Relaxed crystal structures

Cs2CuVO4 (C2/m), relaxed in r2SCAN+U:
{"group": "C2/m", "cell": {"a": 12.876, "b": 6.159, "c": 10.165, "beta": 116.67}, "sites": [["Cs", "4i", 0.3621, 0.5, 0.1914], ["Cs", "4i", 0.1079, 0.5, 0.3706], ["Cu", "4g", 0, 0.2505, 0], ["V", "4i", 0.2024, 0, 0.2267], ["O", "8j", 0.1551, 0.2367, 0.1183], ["O", "4i", 0.3483, 0, 0.3088], ["O", "4i", 0.1536, 0, 0.3552]]}

CsCuVO4 (Pna21), relaxed in r2SCAN+U:
{"group": "Pna2_1", "cell": {"a": 9.449, "b": 10.355, "c": 5.158}, "sites": [["Cs", "4a", 0.5135, 0.8082, 0.29], ["Cu", "4a", 0.3296, 0.426, 0.3142], ["V", "4a", 0.1893, 0.1043, 0.2897], ["O", "4a", 0.0165, 0.1099, 0.1963], ["O", "4a", 0.2644, 0.2514, 0.2364], ["O", "4a", 0.2023, 0.0795, 0.6157], ["O", "4a", 0.2753, 0.984, 0.1131]]}

TlCuVO4 (Pna21), relaxed in r2SCAN+U:
{"group": "Pna2_1", "cell": {"a": 9.705, "b": 9.292, "c": 4.977}, "sites": [["Tl", "4a", 0.5025, 0.8291, 0.29], ["Cu", "4a", 0.3693, 0.3679, 0.3102], ["V", "4a", 0.1939, 0.0663, 0.3092], ["O", "4a", 0.0547, 0.1543, 0.1739], ["O", "4a", 0.3421, 0.1648, 0.2633], ["O", "4a", 0.1712, 0.0482, 0.6475], ["O", "4a", 0.2137, 0.8998, 0.1607]]}

Tl3Cu2V2O8 (P-1), relaxed in r2SCAN+U:
{"group": "P-1", "cell": {"a": 5.454, "b": 7.053, "c": 7.881, "alpha": 89.51, "beta": 95.53, "gamma": 118.26}, "sites": [["Tl", "2i", 0.2366, 0.6194, 0.2706], ["Tl", "1b", 0, 0, 0.5], ["Cu", "1a", 0, 0, 0], ["Cu", "1e", 0.5, 0.5, 0], ["V", "2i", 0.6007, 0.1586, 0.2116], ["O", "2i", 0.2379, 0.9983, 0.1982], ["O", "2i", 0.7414, 1.0001, 0.1505], ["O", "2i", 0.7204, 0.2311, 0.4167], ["O", "2i", 0.7222, 0.3956, 0.1011]]}

Tl3Cu2V2O8 (P-1), relaxed in r2SCAN+U:
{"group": "P-1", "cell": {"a": 10.678, "b": 6.463, "c": 8.015, "alpha": 100.19, "beta": 96.02, "gamma": 66.23}, "sites": [["Tl", "2i", 0.5655, 0.6262, 0.3317], ["Tl", "2i", 0.096, 0.6042, 0.2321], ["Tl", "2i", 0.1994, 0.0887, 0.5552], ["Cu", "2i", 0.2459, 0.0334, 0.0644], ["Cu", "2i", 0.284, 0.4405, -0.0396], ["V", "2i", 0.9443, 0.1811, 0.224], ["V", "2i", 0.4961, 0.1616, 0.2078], ["O", "2i", 0.8855, 0.98, 0.1154], ["O", "2i", 0.3776, 0.056, 0.2445], ["O", "2i", 0.1227, 0.053, 0.2328], ["O", "2i", 0.6326, 0.9534, 0.0945], ["O", "2i", 0.8937, 0.2351, 0.4244], ["O", "2i", 0.5652, 0.2318, 0.4004], ["O", "2i", 0.89, 0.4347, 0.1414], ["O", "2i", 0.426, 0.4139, 0.1252]]}

Cs2CuVO5 (P21/m), relaxed in r2SCAN+U:
{"group": "P2_1/m", "cell": {"a": 7.578, "b": 6.223, "c": 7.823, "beta": 99.37}, "sites": [["Cs", "2e", 0.5282, 0.25, 0.841], ["Cs", "2e", 0.8077, 0.25, 0.4261], ["Cu", "2a", 0, 0, 0], ["V", "2e", 0.2465, 0.25, 0.2848], ["O", "2e", 0.8869, 0.25, 0.0381], ["O", "4f", 0.1232, 0.0139, 0.2233], ["O", "2e", 0.2909, 0.25, 0.5001], ["O", "2e", 0.4361, 0.25, 0.1991]]}

Cs2CuVO5 (P21/m), relaxed in r2SCANh:
{"group": "P2_1/m", "cell": {"a": 7.618, "b": 6.212, "c": 7.762, "beta": 99.44}, "sites": [["Cs", "2e", 0.5311, 0.25, 0.8418], ["Cs", "2e", 0.8099, 0.25, 0.426], ["Cu", "2a", 0, 0, 0], ["V", "2e", 0.2474, 0.25, 0.2862], ["O", "2e", 0.8902, 0.25, 0.0371], ["O", "4f", 0.125, 0.0155, 0.2219], ["O", "2e", 0.2885, 0.25, 0.5021], ["O", "2e", 0.4362, 0.25, 0.2025]]}

Cs12Cu5V6O24 (C2/m), relaxed in r2SCAN+U:
{"group": "C2/m", "cell": {"a": 12.552, "b": 19.124, "c": 10.133, "beta": 116.3}, "sites": [["Cs", "4i", 0.378, 0.5, 0.2762], ["Cs", "8j", 0.3263, 0.1511, 0.1625], ["Cs", "4i", 0.0898, 0.5, 0.3595], ["Cs", "8j", 0.1004, 0.1765, 0.3642], ["Cu", "2a", 0, 0, 0], ["Cu", "4g", 0, 0.2647, 0], ["Cu", "4g", 0, 0.417, 0], ["V", "4i", 0.179, 0, 0.2592], ["V", "8j", 0.2013, 0.338, 0.2315], ["O", "8j", 0.1047, 0.0695, 0.1427], ["O", "8j", 0.1581, 0.2624, 0.1192], ["O", "8j", 0.1578, 0.415, 0.1242], ["O", "4i", 0.326, 0, 0.3056], ["O", "8j", 0.3499, 0.3389, 0.3216], ["O", "4i", 0.1561, 0, 0.4113], ["O", "8j", 0.1433, 0.3366, 0.3524]]}

Cs12Cu5V6O24 (C2/m), relaxed in r2SCAN+U:
{"group": "C2/m", "cell": {"a": 12.893, "b": 17.698, "c": 10.467, "beta": 118.29}, "sites": [["Cs", "4i", 0.3533, 0, 0.1729], ["Cs", "8j", 0.3645, 0.3311, 0.1769], ["Cs", "4i", 0.1061, 0, 0.3846], ["Cs", "8j", 0.1102, 0.335, 0.3827], ["Cu", "2a", 0, 0, 0], ["Cu", "4g", 0, 0.2551, 0], ["Cu", "4g", 0, 0.4092, 0], ["V", "8j", 0.1873, 0.1565, 0.2158], ["V", "4i", 0.2039, 0.5, 0.2223], ["O", "8j", 0.1189, 0.078, 0.1062], ["O", "8j", 0.1563, 0.2408, 0.1145], ["O", "8j", 0.1572, 0.4178, 0.1158], ["O", "8j", 0.3351, 0.1468, 0.2976], ["O", "4i", 0.3516, 0.5, 0.3061], ["O", "8j", 0.1449, 0.1657, 0.345], ["O", "4i", 0.155, 0.5, 0.3458]]}

Cs12Cu5V6O24 (P-1), relaxed in r2SCAN+U:
{"group": "P-1", "cell": {"a": 7.029, "b": 17.807, "c": 10.42, "alpha": 89.62, "beta": 114.78, "gamma": 65.17}, "sites": [["Cs", "2i", 0.7154, 0.8852, 0.1649], ["Cs", "2i", 0.7209, 0.2034, 0.1749], ["Cs", "2i", 0.7308, 0.5474, 0.186], ["Cs", "2i", 0.2109, 0.9642, 0.3947], ["Cs", "2i", 0.2254, 0.2905, 0.3818], ["Cs", "2i", 0.2147, 0.636, 0.3713], ["Cu", "1a", 0, 0, 0], ["Cu", "2i", -0.0158, 0.2559, -0.0011], ["Cu", "2i", 0.0014, 0.41, 0.0022], ["V", "2i", 0.3678, 0.0941, 0.2147], ["V", "2i", 0.3813, 0.7842, 0.2157], ["V", "2i", 0.4096, 0.4316, 0.2293], ["O", "2i", 0.2337, 0.039, 0.1052], ["O", "2i", 0.2431, 0.8836, 0.1013], ["O", "2i", 0.2964, 0.1916, 0.1179], ["O", "2i", 0.3268, 0.708, 0.1196], ["O", "2i", 0.3163, 0.3654, 0.1232], ["O", "2i", 0.3123, 0.5294, 0.1207], ["O", "2i", 0.6658, 0.0381, 0.2886], ["O", "2i", 0.6773, 0.7461, 0.2981], ["O", "2i", 0.7066, 0.3833, 0.3144], ["O", "2i", 0.2906, 0.1121, 0.3485], ["O", "2i", 0.2897, 0.7911, 0.3432], ["O", "2i", 0.3079, 0.4481, 0.3524]]}

CsCuO2 (R-3), relaxed in r2SCAN+U:
{"group": "R-3", "cell": {"a": 12.247, "c": 10.871}, "sites": [["Cs", "18f", 0.3274, 0.4029, 0.0783], ["Cu", "18f", 0.1396, 1.0329, 0.104], ["O", "18f", 0.105, 0.1388, 0.1994], ["O", "18f", 0.2398, 0.1652, -0.0031]]}
